Relaxed structures from a DFT study of these cases:
- a 2-atom Pt cluster on bare ZrN(100)
- a single Pt adatom on bare ZrN(100)
- a 3-atom Pt cluster on bare ZrN(100)
- a 4-atom Pt cluster on bare ZrN(100)
- a 5-atom Pt cluster on bare ZrN(100)
- a 6-atom Pt cluster on bare ZrN(100)

They can include metastable forms and reference structures, such as a clean host or a free molecule. Learned potentials proposed many of the starting structures, and made any amorphous part.

A slab (N52Pt5Zr52), relaxed in RPBE with the first 52 atoms held:
109
Lattice="11.6696 0 0 0 11.6696 0 0 0 25.4" pbc="T T F"
N 0 0 2
Zr 2.244 0.449 2
N 4.488 0.898 2
Zr 6.732 1.346 2
N 8.977 1.795 2
Zr 11.221 2.244 2
N 1.795 2.693 2
Zr 4.04 3.142 2
N 6.284 3.591 2
Zr 8.528 4.04 2
N 10.772 4.488 2
Zr 1.346 4.937 2
N 3.591 5.386 2
Zr 5.835 5.835 2
N 8.079 6.284 2
Zr 10.323 6.732 2
N 0.898 7.181 2
Zr 3.142 7.63 2
N 5.386 8.079 2
Zr 7.63 8.528 2
N 9.874 8.977 2
Zr 0.449 9.425 2
N 2.693 9.874 2
Zr 4.937 10.323 2
N 7.181 10.772 2
Zr 9.425 11.221 2
Zr 0 0 4.289
N 2.244 0.449 4.289
Zr 4.488 0.898 4.289
N 6.732 1.346 4.289
Zr 8.977 1.795 4.289
N 11.221 2.244 4.289
Zr 1.795 2.693 4.289
N 4.04 3.142 4.289
Zr 6.284 3.591 4.289
N 8.528 4.04 4.289
Zr 10.772 4.488 4.289
N 1.346 4.937 4.289
Zr 3.591 5.386 4.289
N 5.835 5.835 4.289
Zr 8.079 6.284 4.289
N 10.323 6.732 4.289
Zr 0.898 7.181 4.289
N 3.142 7.63 4.289
Zr 5.386 8.079 4.289
N 7.63 8.528 4.289
Zr 9.874 8.977 4.289
N 0.449 9.425 4.289
Zr 2.693 9.874 4.289
N 4.937 10.323 4.289
Zr 7.181 10.772 4.289
N 9.425 11.221 4.289
Zr 2.249 0.459 6.64
N 4.504 0.908 6.643
Zr 6.752 1.357 6.615
Zr 11.197 2.258 6.607
Zr 4.055 3.165 6.619
Zr 8.526 4.042 6.573
Zr 1.339 4.955 6.618
Zr 5.847 5.833 6.583
Zr 10.312 6.719 6.581
Zr 3.142 7.615 6.622
Zr 7.638 8.504 6.617
Zr 0.435 9.408 6.61
N 2.689 9.866 6.649
Zr 4.945 10.312 6.633
Zr 9.422 11.22 6.624
N 11.664 0.002 6.662
N 8.979 1.792 6.712
N 1.791 2.712 6.661
N 6.287 3.582 6.702
N 10.777 4.484 6.707
N 3.59 5.39 6.726
N 8.078 6.283 6.67
N 0.893 7.185 6.718
N 5.385 8.07 6.728
N 9.871 8.971 6.729
N 7.187 10.764 6.68
N 8.534 4.043 8.689
N 5.882 5.81 8.682
N 10.281 6.698 8.681
Zr 0.011 0.011 8.842
Zr 4.48 0.898 8.833
Zr 1.803 2.69 8.84
Zr 2.699 9.902 8.833
N 6.726 1.339 8.94
N 11.235 2.263 8.94
N 3.066 7.66 8.908
N 0.473 9.48 8.902
Zr 7.175 10.766 8.859
N 2.241 0.462 9.027
N 4.065 3.158 8.983
N 1.347 4.95 8.976
Zr 5.391 8.037 9.037
N 7.635 8.489 8.983
Zr 9.891 8.933 9.04
N 4.949 10.3 9.015
N 9.426 11.215 8.988
Zr 8.969 1.834 9.101
Zr 6.324 3.606 9.092
Zr 10.722 4.491 9.099
Zr 3.63 5.404 9.053
Zr 0.854 7.187 9.051
Zr 8.089 6.222 9.176
Pt 6.903 4.953 11.345
Pt 4.802 6.483 11.269
Pt 11.027 7.715 11.267
Pt 9.674 5.493 11.351
Pt 8.72 3.009 11.516

A slab (N52Pt5Zr52), relaxed in PBEsol with the first 52 atoms held:
109
Lattice="11.6696 0 0 0 11.6696 0 0 0 25.4" pbc="T T F"
N 0 0 2
Zr 2.244 0.449 2
N 4.488 0.898 2
Zr 6.732 1.346 2
N 8.977 1.795 2
Zr 11.221 2.244 2
N 1.795 2.693 2
Zr 4.04 3.142 2
N 6.284 3.591 2
Zr 8.528 4.04 2
N 10.772 4.488 2
Zr 1.346 4.937 2
N 3.591 5.386 2
Zr 5.835 5.835 2
N 8.079 6.284 2
Zr 10.323 6.732 2
N 0.898 7.181 2
Zr 3.142 7.63 2
N 5.386 8.079 2
Zr 7.63 8.528 2
N 9.874 8.977 2
Zr 0.449 9.425 2
N 2.693 9.874 2
Zr 4.937 10.323 2
N 7.181 10.772 2
Zr 9.425 11.221 2
Zr 0 0 4.289
N 2.244 0.449 4.289
Zr 4.488 0.898 4.289
N 6.732 1.346 4.289
Zr 8.977 1.795 4.289
N 11.221 2.244 4.289
Zr 1.795 2.693 4.289
N 4.04 3.142 4.289
Zr 6.284 3.591 4.289
N 8.528 4.04 4.289
Zr 10.772 4.488 4.289
N 1.346 4.937 4.289
Zr 3.591 5.386 4.289
N 5.835 5.835 4.289
Zr 8.079 6.284 4.289
N 10.323 6.732 4.289
Zr 0.898 7.181 4.289
N 3.142 7.63 4.289
Zr 5.386 8.079 4.289
N 7.63 8.528 4.289
Zr 9.874 8.977 4.289
N 0.449 9.425 4.289
Zr 2.693 9.874 4.289
N 4.937 10.323 4.289
Zr 7.181 10.772 4.289
N 9.425 11.221 4.289
Zr 8.525 4.042 6.508
Zr 5.842 5.832 6.523
Zr 10.318 6.722 6.522
N 11.666 0.001 6.602
Zr 2.246 0.457 6.569
N 4.5 0.907 6.589
Zr 6.748 1.358 6.554
Zr 11.2 2.257 6.55
N 1.792 2.709 6.603
Zr 4.057 3.166 6.561
N 6.288 3.582 6.645
N 10.776 4.482 6.647
Zr 1.339 4.953 6.563
N 8.077 6.285 6.619
Zr 3.143 7.615 6.565
Zr 7.638 8.509 6.556
Zr 0.436 9.407 6.558
N 2.69 9.868 6.595
Zr 4.942 10.312 6.565
N 7.185 10.767 6.616
Zr 9.426 11.217 6.561
N 8.978 1.794 6.651
N 3.59 5.39 6.658
N 0.893 7.184 6.655
N 5.386 8.071 6.658
N 9.872 8.97 6.659
N 8.532 4.052 8.586
N 5.878 5.803 8.589
N 10.284 6.69 8.588
Zr 0.011 0.009 8.743
Zr 4.485 0.903 8.734
Zr 1.795 2.694 8.741
Zr 2.695 9.896 8.739
N 6.72 1.331 8.831
N 11.24 2.256 8.834
N 3.065 7.666 8.807
N 0.48 9.486 8.811
Zr 7.176 10.768 8.754
N 2.243 0.462 8.895
Zr 8.97 1.823 8.937
N 4.063 3.155 8.864
N 1.346 4.946 8.859
Zr 3.634 5.398 8.92
Zr 0.859 7.177 8.921
Zr 5.393 8.046 8.909
N 7.632 8.504 8.854
Zr 9.888 8.939 8.913
N 4.948 10.306 8.884
N 9.425 11.217 8.865
Zr 6.346 3.608 8.975
Zr 10.705 4.485 8.968
Zr 8.086 6.239 8.992
Pt 10.978 7.699 11.05
Pt 6.902 5.043 11.14
Pt 9.62 5.538 11.145
Pt 4.818 6.512 11.051
Pt 8.653 3.117 11.273

A slab (N52Pt5Zr52), relaxed in RPBE with the first 52 atoms held:
109
Lattice="11.6696 0 0 0 11.6696 0 0 0 25.4" pbc="T T F"
N 0 0 2
Zr 2.244 0.449 2
N 4.488 0.898 2
Zr 6.732 1.346 2
N 8.977 1.795 2
Zr 11.221 2.244 2
N 1.795 2.693 2
Zr 4.04 3.142 2
N 6.284 3.591 2
Zr 8.528 4.04 2
N 10.772 4.488 2
Zr 1.346 4.937 2
N 3.591 5.386 2
Zr 5.835 5.835 2
N 8.079 6.284 2
Zr 10.323 6.732 2
N 0.898 7.181 2
Zr 3.142 7.63 2
N 5.386 8.079 2
Zr 7.63 8.528 2
N 9.874 8.977 2
Zr 0.449 9.425 2
N 2.693 9.874 2
Zr 4.937 10.323 2
N 7.181 10.772 2
Zr 9.425 11.221 2
Zr 0 0 4.289
N 2.244 0.449 4.289
Zr 4.488 0.898 4.289
N 6.732 1.346 4.289
Zr 8.977 1.795 4.289
N 11.221 2.244 4.289
Zr 1.795 2.693 4.289
N 4.04 3.142 4.289
Zr 6.284 3.591 4.289
N 8.528 4.04 4.289
Zr 10.772 4.488 4.289
N 1.346 4.937 4.289
Zr 3.591 5.386 4.289
N 5.835 5.835 4.289
Zr 8.079 6.284 4.289
N 10.323 6.732 4.289
Zr 0.898 7.181 4.289
N 3.142 7.63 4.289
Zr 5.386 8.079 4.289
N 7.63 8.528 4.289
Zr 9.874 8.977 4.289
N 0.449 9.425 4.289
Zr 2.693 9.874 4.289
N 4.937 10.323 4.289
Zr 7.181 10.772 4.289
N 9.425 11.221 4.289
Zr 2.24 0.448 6.601
N 4.479 0.898 6.641
Zr 6.732 1.347 6.633
N 8.986 1.796 6.641
Zr 11.225 2.244 6.601
Zr 4.038 3.144 6.61
N 6.284 3.6 6.641
Zr 8.53 4.041 6.61
Zr 1.346 4.93 6.572
Zr 5.835 5.839 6.601
Zr 10.316 6.733 6.571
Zr 3.149 7.629 6.572
Zr 7.631 8.524 6.601
Zr 0.45 9.432 6.572
Zr 4.934 10.321 6.61
N 7.181 10.763 6.641
Zr 9.427 11.218 6.61
N -0.001 0.001 6.716
N 1.796 2.692 6.716
N 10.773 4.486 6.73
N 3.594 5.387 6.73
N 8.078 6.283 6.716
N 0.898 7.181 6.687
N 5.387 8.08 6.716
N 9.872 8.976 6.73
N 2.692 9.877 6.73
N 1.36 4.903 8.742
N 10.289 6.719 8.742
N 3.176 7.643 8.743
N 0.435 9.46 8.743
Zr 4.509 0.91 8.835
Zr 8.956 1.783 8.835
Zr 6.296 3.57 8.835
Zr 7.169 10.793 8.835
N 2.249 0.462 8.964
N 6.732 1.347 9.031
N 11.215 2.231 8.964
Zr 1.803 2.697 8.953
N 4.051 3.149 8.978
N 8.535 4.028 8.978
Zr 10.755 4.462 9.011
Zr 3.617 5.369 9.012
N 5.848 5.83 8.964
Zr 8.083 6.277 8.953
Zr 0.898 7.181 8.979
Zr 5.382 8.086 8.953
N 7.617 8.533 8.964
Zr 9.848 8.993 9.011
Zr 2.709 9.9 9.012
N 4.93 10.334 8.978
N 9.414 11.214 8.978
Zr 11.662 11.666 8.952
Pt 1.305 5.113 10.86
Pt 10.5 6.774 10.859
Pt 2.961 7.588 10.861
Pt 0.491 9.244 10.861
Pt 0.895 7.177 12.473

A slab (N52Pt5Zr52), relaxed in PBEsol with the first 52 atoms held:
109
Lattice="11.6696 0 0 0 11.6696 0 0 0 25.4" pbc="T T F"
N 0 0 2
Zr 2.244 0.449 2
N 4.488 0.898 2
Zr 6.732 1.346 2
N 8.977 1.795 2
Zr 11.221 2.244 2
N 1.795 2.693 2
Zr 4.04 3.142 2
N 6.284 3.591 2
Zr 8.528 4.04 2
N 10.772 4.488 2
Zr 1.346 4.937 2
N 3.591 5.386 2
Zr 5.835 5.835 2
N 8.079 6.284 2
Zr 10.323 6.732 2
N 0.898 7.181 2
Zr 3.142 7.63 2
N 5.386 8.079 2
Zr 7.63 8.528 2
N 9.874 8.977 2
Zr 0.449 9.425 2
N 2.693 9.874 2
Zr 4.937 10.323 2
N 7.181 10.772 2
Zr 9.425 11.221 2
Zr 0 0 4.289
N 2.244 0.449 4.289
Zr 4.488 0.898 4.289
N 6.732 1.346 4.289
Zr 8.977 1.795 4.289
N 11.221 2.244 4.289
Zr 1.795 2.693 4.289
N 4.04 3.142 4.289
Zr 6.284 3.591 4.289
N 8.528 4.04 4.289
Zr 10.772 4.488 4.289
N 1.346 4.937 4.289
Zr 3.591 5.386 4.289
N 5.835 5.835 4.289
Zr 8.079 6.284 4.289
N 10.323 6.732 4.289
Zr 0.898 7.181 4.289
N 3.142 7.63 4.289
Zr 5.386 8.079 4.289
N 7.63 8.528 4.289
Zr 9.874 8.977 4.289
N 0.449 9.425 4.289
Zr 2.693 9.874 4.289
N 4.937 10.323 4.289
Zr 7.181 10.772 4.289
N 9.425 11.221 4.289
Zr 2.241 0.449 6.544
Zr 11.224 2.244 6.544
Zr 1.347 4.927 6.518
Zr 5.835 5.838 6.544
Zr 10.313 6.732 6.518
Zr 3.152 7.63 6.518
Zr 7.63 8.525 6.544
Zr 0.449 9.436 6.518
N 0 0.002 6.641
N 4.483 0.897 6.582
Zr 6.732 1.347 6.557
N 8.982 1.796 6.582
N 1.796 2.691 6.641
Zr 4.038 3.142 6.551
N 6.283 3.596 6.582
Zr 8.527 4.041 6.551
N 8.078 6.283 6.641
N 0.898 7.181 6.607
N 5.388 8.079 6.641
Zr 4.937 10.322 6.551
N 7.182 10.767 6.582
Zr 9.427 11.221 6.551
N 10.771 4.486 6.654
N 3.593 5.385 6.654
N 9.872 8.977 6.654
N 2.694 9.877 6.654
Zr 4.506 0.909 8.732
Zr 8.959 1.785 8.732
Zr 6.295 3.573 8.732
N 1.361 4.885 8.652
N 10.271 6.718 8.652
N 3.193 7.645 8.651
N 0.435 9.477 8.651
Zr 7.17 10.789 8.732
Zr 11.662 0.005 8.825
Zr 1.804 2.688 8.825
Zr 8.074 6.276 8.825
Zr 0.898 7.181 8.809
Zr 5.391 8.087 8.825
N 2.252 0.461 8.855
N 6.732 1.347 8.893
N 11.213 2.232 8.855
N 4.053 3.144 8.864
N 8.53 4.026 8.864
Zr 10.748 4.451 8.869
Zr 3.628 5.362 8.869
N 5.847 5.827 8.855
N 7.618 8.536 8.855
Zr 9.837 9.001 8.869
Zr 2.717 9.911 8.869
N 4.935 10.336 8.863
N 9.412 11.219 8.863
Pt 1.298 5.175 10.672
Pt 10.56 6.781 10.672
Pt 2.906 7.582 10.671
Pt 0.497 9.191 10.671
Pt 0.898 7.183 12.287

A slab (N52Pt6Zr52), relaxed in r2SCAN+rVV10 with the first 52 atoms held:
110
Lattice="11.6696 0 0 0 11.6696 0 0 0 25.4" pbc="T T F"
N 0 0 2
Zr 2.244 0.449 2
N 4.488 0.898 2
Zr 6.732 1.346 2
N 8.977 1.795 2
Zr 11.221 2.244 2
N 1.795 2.693 2
Zr 4.04 3.142 2
N 6.284 3.591 2
Zr 8.528 4.04 2
N 10.772 4.488 2
Zr 1.346 4.937 2
N 3.591 5.386 2
Zr 5.835 5.835 2
N 8.079 6.284 2
Zr 10.323 6.732 2
N 0.898 7.181 2
Zr 3.142 7.63 2
N 5.386 8.079 2
Zr 7.63 8.528 2
N 9.874 8.977 2
Zr 0.449 9.425 2
N 2.693 9.874 2
Zr 4.937 10.323 2
N 7.181 10.772 2
Zr 9.425 11.221 2
Zr 0 0 4.289
N 2.244 0.449 4.289
Zr 4.488 0.898 4.289
N 6.732 1.346 4.289
Zr 8.977 1.795 4.289
N 11.221 2.244 4.289
Zr 1.795 2.693 4.289
N 4.04 3.142 4.289
Zr 6.284 3.591 4.289
N 8.528 4.04 4.289
Zr 10.772 4.488 4.289
N 1.346 4.937 4.289
Zr 3.591 5.386 4.289
N 5.835 5.835 4.289
Zr 8.079 6.284 4.289
N 10.323 6.732 4.289
Zr 0.898 7.181 4.289
N 3.142 7.63 4.289
Zr 5.386 8.079 4.289
N 7.63 8.528 4.289
Zr 9.874 8.977 4.289
N 0.449 9.425 4.289
Zr 2.693 9.874 4.289
N 4.937 10.323 4.289
Zr 7.181 10.772 4.289
N 9.425 11.221 4.289
Zr 2.251 0.408 6.567
Zr 6.718 1.308 6.577
N 8.973 1.775 6.637
Zr 11.226 2.214 6.577
Zr 4.046 3.113 6.573
N 6.276 3.585 6.634
Zr 8.528 4.04 6.609
N 10.779 4.494 6.634
Zr 1.34 4.966 6.573
Zr 5.829 5.865 6.577
N 8.082 6.304 6.637
Zr 10.337 6.771 6.577
Zr 3.135 7.671 6.567
Zr 7.62 8.553 6.588
Zr 0.459 9.432 6.574
N 2.693 9.874 6.636
Zr 4.927 10.316 6.574
Zr 9.435 11.195 6.588
N 4.487 0.894 6.67
N 1.795 2.694 6.667
N 3.591 5.385 6.667
N 0.898 7.185 6.67
N 5.39 8.08 6.674
N 9.871 8.979 6.673
N 7.184 10.77 6.673
N 11.666 11.668 6.674
N 2.233 0.497 8.686
N 3.153 7.582 8.686
N 0.479 9.434 8.655
N 4.907 10.315 8.655
Zr 8.985 1.813 8.792
Zr 1.791 2.675 8.817
Zr 6.296 3.584 8.787
Zr 10.76 4.495 8.787
Zr 3.595 5.404 8.817
Zr 8.071 6.267 8.792
N 9.414 11.241 8.85
N 6.72 1.354 8.86
N 11.229 2.22 8.892
N 4.036 3.133 8.886
N 1.35 4.946 8.886
N 5.827 5.859 8.892
N 10.336 6.725 8.861
N 7.641 8.508 8.85
N 8.528 4.04 8.958
Zr 4.468 0.856 9.076
Zr 0.918 7.223 9.077
Zr 5.36 8.129 9.106
Zr 9.893 8.982 9.066
Zr 7.162 10.767 9.066
Zr 0.025 11.62 9.106
Zr 2.693 9.874 9.276
Pt 1.607 8.286 11.311
Pt 4.167 8.696 11.321
Pt 1.219 11.054 11.32
Pt 3.779 11.464 11.31
Pt 10.865 9.348 11.389
Pt 6.19 10.402 11.389

A slab (N52Pt6Zr52), relaxed in r2SCAN+rVV10 with the first 52 atoms held:
110
Lattice="11.6696 0 0 0 11.6696 0 0 0 25.4" pbc="T T F"
N 0 0 2
Zr 2.244 0.449 2
N 4.488 0.898 2
Zr 6.732 1.346 2
N 8.977 1.795 2
Zr 11.221 2.244 2
N 1.795 2.693 2
Zr 4.04 3.142 2
N 6.284 3.591 2
Zr 8.528 4.04 2
N 10.772 4.488 2
Zr 1.346 4.937 2
N 3.591 5.386 2
Zr 5.835 5.835 2
N 8.079 6.284 2
Zr 10.323 6.732 2
N 0.898 7.181 2
Zr 3.142 7.63 2
N 5.386 8.079 2
Zr 7.63 8.528 2
N 9.874 8.977 2
Zr 0.449 9.425 2
N 2.693 9.874 2
Zr 4.937 10.323 2
N 7.181 10.772 2
Zr 9.425 11.221 2
Zr 0 0 4.289
N 2.244 0.449 4.289
Zr 4.488 0.898 4.289
N 6.732 1.346 4.289
Zr 8.977 1.795 4.289
N 11.221 2.244 4.289
Zr 1.795 2.693 4.289
N 4.04 3.142 4.289
Zr 6.284 3.591 4.289
N 8.528 4.04 4.289
Zr 10.772 4.488 4.289
N 1.346 4.937 4.289
Zr 3.591 5.386 4.289
N 5.835 5.835 4.289
Zr 8.079 6.284 4.289
N 10.323 6.732 4.289
Zr 0.898 7.181 4.289
N 3.142 7.63 4.289
Zr 5.386 8.079 4.289
N 7.63 8.528 4.289
Zr 9.874 8.977 4.289
N 0.449 9.425 4.289
Zr 2.693 9.874 4.289
N 4.937 10.323 4.289
Zr 7.181 10.772 4.289
N 9.425 11.221 4.289
Zr 2.235 0.436 6.558
Zr 6.737 1.347 6.592
Zr 11.227 2.228 6.561
Zr 4.024 3.103 6.577
N 6.271 3.587 6.637
Zr 8.529 4.029 6.602
Zr 1.347 4.937 6.586
Zr 5.833 5.845 6.602
N 8.092 6.288 6.637
Zr 10.339 6.771 6.577
Zr 3.136 7.646 6.561
Zr 7.626 8.527 6.592
Zr 0.459 9.438 6.558
Zr 4.912 10.313 6.558
Zr 9.45 11.231 6.558
N 11.66 0.01 6.65
N 4.491 0.889 6.69
N 8.979 1.795 6.691
N 1.792 2.693 6.691
N 10.771 4.504 6.656
N 3.591 5.37 6.656
N 0.901 7.181 6.691
N 5.383 8.079 6.691
N 9.872 8.985 6.69
N 2.703 9.865 6.65
N 7.181 10.772 6.653
N 2.224 0.42 8.632
N 0.47 9.454 8.632
N 11.213 2.322 8.715
N 3.15 7.552 8.715
N 5.004 10.346 8.712
N 9.359 11.198 8.712
Zr 6.301 3.577 8.801
Zr 10.774 4.512 8.805
Zr 3.589 5.363 8.805
Zr 8.061 6.297 8.801
Zr 7.181 10.772 8.805
N 6.731 1.335 8.905
N 4.023 3.114 8.89
N 8.537 4.028 8.929
N 1.347 4.937 8.908
N 5.826 5.846 8.929
N 10.339 6.761 8.89
N 7.632 8.539 8.905
Zr 4.437 0.849 9.045
Zr 9.034 1.776 9.046
Zr 1.764 2.627 9.047
Zr 0.929 7.247 9.046
Zr 5.328 8.098 9.046
Zr 9.925 9.025 9.045
Zr 11.665 0.002 9.136
Zr 2.697 9.873 9.136
Pt 1.202 1.213 11.23
Pt 1.491 8.661 11.23
Pt 11.019 10.09 11.229
Pt 3.344 11.454 11.228
Pt 10.249 0.944 11.311
Pt 4.114 8.93 11.311

A slab (N52Pt6Zr52), relaxed in r2SCAN+rVV10 with the first 52 atoms held:
110
Lattice="11.6696 0 0 0 11.6696 0 0 0 25.4" pbc="T T F"
N 0 0 2
Zr 2.244 0.449 2
N 4.488 0.898 2
Zr 6.732 1.346 2
N 8.977 1.795 2
Zr 11.221 2.244 2
N 1.795 2.693 2
Zr 4.04 3.142 2
N 6.284 3.591 2
Zr 8.528 4.04 2
N 10.772 4.488 2
Zr 1.346 4.937 2
N 3.591 5.386 2
Zr 5.835 5.835 2
N 8.079 6.284 2
Zr 10.323 6.732 2
N 0.898 7.181 2
Zr 3.142 7.63 2
N 5.386 8.079 2
Zr 7.63 8.528 2
N 9.874 8.977 2
Zr 0.449 9.425 2
N 2.693 9.874 2
Zr 4.937 10.323 2
N 7.181 10.772 2
Zr 9.425 11.221 2
Zr 0 0 4.289
N 2.244 0.449 4.289
Zr 4.488 0.898 4.289
N 6.732 1.346 4.289
Zr 8.977 1.795 4.289
N 11.221 2.244 4.289
Zr 1.795 2.693 4.289
N 4.04 3.142 4.289
Zr 6.284 3.591 4.289
N 8.528 4.04 4.289
Zr 10.772 4.488 4.289
N 1.346 4.937 4.289
Zr 3.591 5.386 4.289
N 5.835 5.835 4.289
Zr 8.079 6.284 4.289
N 10.323 6.732 4.289
Zr 0.898 7.181 4.289
N 3.142 7.63 4.289
Zr 5.386 8.079 4.289
N 7.63 8.528 4.289
Zr 9.874 8.977 4.289
N 0.449 9.425 4.289
Zr 2.693 9.874 4.289
N 4.937 10.323 4.289
Zr 7.181 10.772 4.289
N 9.425 11.221 4.289
Zr 11.217 2.246 6.541
Zr 8.527 4.042 6.541
Zr 1.349 4.935 6.543
Zr 10.322 6.734 6.543
Zr 0.442 9.425 6.55
Zr 2.249 0.453 6.563
N 4.488 0.911 6.604
Zr 6.732 1.345 6.568
Zr 4.035 3.147 6.559
Zr 5.828 5.833 6.56
Zr 3.145 7.627 6.559
N 5.39 8.071 6.61
Zr 7.635 8.526 6.57
N 2.685 9.875 6.608
Zr 4.943 10.326 6.588
N 7.194 10.771 6.607
Zr 9.43 11.216 6.559
N 0.004 -0.001 6.671
N 8.976 1.789 6.688
N 1.799 2.69 6.697
N 6.28 3.59 6.673
N 10.77 4.488 6.661
N 3.587 5.387 6.685
N 8.068 6.284 6.698
N 0.899 7.185 6.68
N 9.875 8.973 6.684
N 11.256 2.185 8.672
N 8.458 4.036 8.672
N 1.363 4.886 8.696
N 10.256 6.727 8.697
Zr 4.508 0.874 8.774
Zr 5.371 8.107 8.776
Zr 2.727 9.899 8.77
Zr 7.161 10.757 8.779
N 2.256 0.457 8.895
N 6.742 1.337 8.902
Zr 8.945 1.745 8.92
Zr 1.831 2.664 8.935
N 4.043 3.14 8.892
Zr 6.269 3.578 8.867
Zr 10.777 4.499 8.901
Zr 3.593 5.403 8.897
N 5.814 5.84 8.891
Zr 8.033 6.299 8.937
Zr 0.951 7.264 8.911
N 3.148 7.66 8.871
N 7.625 8.517 8.903
Zr 9.872 8.983 8.895
N 0.47 9.453 8.861
N 9.427 11.207 8.894
Zr 0.013 11.658 8.863
N 4.944 10.325 8.957
Pt 11.133 2.484 10.703
Pt 8.778 4.052 10.704
Pt 1.273 5.168 10.718
Pt 10.565 6.753 10.717
Pt 10.73 4.429 12.279
Pt 0.46 6.523 12.724

A slab (N52Pt6Zr52), relaxed in r2SCAN+rVV10 with the first 52 atoms held:
110
Lattice="11.6696 0 0 0 11.6696 0 0 0 25.4" pbc="T T F"
N 0 0 2
Zr 2.244 0.449 2
N 4.488 0.898 2
Zr 6.732 1.346 2
N 8.977 1.795 2
Zr 11.221 2.244 2
N 1.795 2.693 2
Zr 4.04 3.142 2
N 6.284 3.591 2
Zr 8.528 4.04 2
N 10.772 4.488 2
Zr 1.346 4.937 2
N 3.591 5.386 2
Zr 5.835 5.835 2
N 8.079 6.284 2
Zr 10.323 6.732 2
N 0.898 7.181 2
Zr 3.142 7.63 2
N 5.386 8.079 2
Zr 7.63 8.528 2
N 9.874 8.977 2
Zr 0.449 9.425 2
N 2.693 9.874 2
Zr 4.937 10.323 2
N 7.181 10.772 2
Zr 9.425 11.221 2
Zr 0 0 4.289
N 2.244 0.449 4.289
Zr 4.488 0.898 4.289
N 6.732 1.346 4.289
Zr 8.977 1.795 4.289
N 11.221 2.244 4.289
Zr 1.795 2.693 4.289
N 4.04 3.142 4.289
Zr 6.284 3.591 4.289
N 8.528 4.04 4.289
Zr 10.772 4.488 4.289
N 1.346 4.937 4.289
Zr 3.591 5.386 4.289
N 5.835 5.835 4.289
Zr 8.079 6.284 4.289
N 10.323 6.732 4.289
Zr 0.898 7.181 4.289
N 3.142 7.63 4.289
Zr 5.386 8.079 4.289
N 7.63 8.528 4.289
Zr 9.874 8.977 4.289
N 0.449 9.425 4.289
Zr 2.693 9.874 4.289
N 4.937 10.323 4.289
Zr 7.181 10.772 4.289
N 9.425 11.221 4.289
Zr 8.535 4.042 6.538
Zr 10.322 6.72 6.535
Zr 2.231 0.456 6.573
N 4.495 0.897 6.611
Zr 6.749 1.372 6.558
Zr 11.194 2.268 6.575
N 1.786 2.701 6.633
Zr 4.053 3.141 6.574
Zr 1.333 4.942 6.556
Zr 5.862 5.819 6.573
Zr 3.131 7.629 6.556
Zr 7.64 8.512 6.552
Zr 0.453 9.409 6.56
Zr 4.939 10.314 6.579
N 7.185 10.772 6.63
Zr 9.426 11.24 6.579
N 11.662 0.01 6.684
N 8.974 1.798 6.684
N 6.289 3.586 6.673
N 10.781 4.495 6.685
N 3.6 5.385 6.69
N 8.08 6.286 6.676
N 0.892 7.171 6.668
N 5.395 8.065 6.677
N 9.871 8.986 6.697
N 2.69 9.877 6.681
N 8.55 4.044 8.611
N 10.306 6.782 8.647
N 3.198 7.604 8.679
N 0.409 9.491 8.688
Zr 4.481 0.903 8.773
N 6.701 1.282 8.791
Zr 1.8 2.692 8.782
N 1.36 4.921 8.832
Zr 7.167 10.774 8.777
Zr 11.657 0.029 8.878
N 2.24 0.453 8.901
N 11.197 2.268 8.92
N 4.058 3.155 8.93
Zr 3.616 5.36 8.871
N 5.861 5.811 8.879
Zr 5.415 8.076 8.868
N 7.648 8.505 8.917
Zr 9.857 8.951 8.908
Zr 2.725 9.933 8.909
N 4.933 10.326 8.911
N 9.412 11.246 8.891
Zr 8.939 1.849 8.998
Zr 6.319 3.569 8.992
Zr 8.128 6.247 8.996
Zr 0.85 7.089 9.016
Zr 10.742 4.539 9.074
Pt 2.983 7.689 10.704
Pt 0.553 9.238 10.691
Pt 7.732 2.956 11.147
Pt 9.234 5.101 11.159
Pt 11.194 6.712 11.378
Pt 1.44 7.899 12.644
